Relaxed surfaces of Zr3N2As2 (P-3m1)

Miller indices refer to the conventional cell with roughly a = 3.3 Å, c = 11.3 Å. A slab's termination, or an adsorbate's site, needn't be the most stable one. Unless it was free, the lattice is the bulk crystal's, which may come from another functional.

A (0001) slab (2 As, 2 N and 3 Zr atoms), relaxed in PBEsol:
7
Lattice="3.3267 0 0 -1.6634 2.881 0 0 0 23.7934" pbc="T T F"
As 0 0 7.306
Zr 0 1.921 9.393
N 1.663 0.96 10.593
Zr 0 0 11.897
N 0 1.921 13.201
Zr 1.663 0.96 14.401
As 0 0 16.488
